Relaxed structures from a DFT study of gaseous CrBr3; name: chromium tribromide

They can include metastable forms and fragments. An ion may have rearranged or come apart. Learned potentials proposed many of the starting structures.

The neutral form of CrBr3 (3 Br and 1 Cr atoms, quartet), relaxed in ωB97X-D3(BJ):
4
pbc="F F F"
Cr -0.071 -0.184 -0.09
Br -0.407 1.155 -1.883
Br -1.558 -0.098 1.613
Br 2.036 -0.874 0.36

The cation of CrBr3 (3 Br and 1 Cr atoms, charge +1, triplet), relaxed in ωB97X-D3(BJ):
4
pbc="F F F"
Cr 0.042 0.18 0.122
Br -0.401 0.981 -1.861
Br -1.562 -0.233 1.526
Br 1.921 -0.928 0.213

The anion of CrBr3 (3 Br and 1 Cr atoms, charge -1, quintet), relaxed in ωB97X-D3(BJ):
4
pbc="F F F"
Cr 0.032 -0.082 0.139
Br -0.434 1.116 -1.897
Br -1.887 -0.055 1.63
Br 2.289 -0.979 0.128
